Relaxed surfaces of SiInS (R-3m)

Miller indices refer to the conventional cell with roughly a = 3.9 Å, c = 34.1 Å. A slab's termination, or an adsorbate's site, needn't be the most stable one. Unless it was free, the lattice is the bulk crystal's, which may come from another functional.

A (0001) slab (2 In, 2 S and 2 Si atoms), relaxed in r2SCAN+rVV10:
6
Lattice="3.8645 0 0 -1.9323 3.3468 0 0 0 22.6108" pbc="T T F"
S 0 0 7.168
In 1.932 1.116 8.333
Si 1.932 1.116 10.924
Si 0 2.231 11.687
In 0 2.231 14.278
S 0 0 15.443
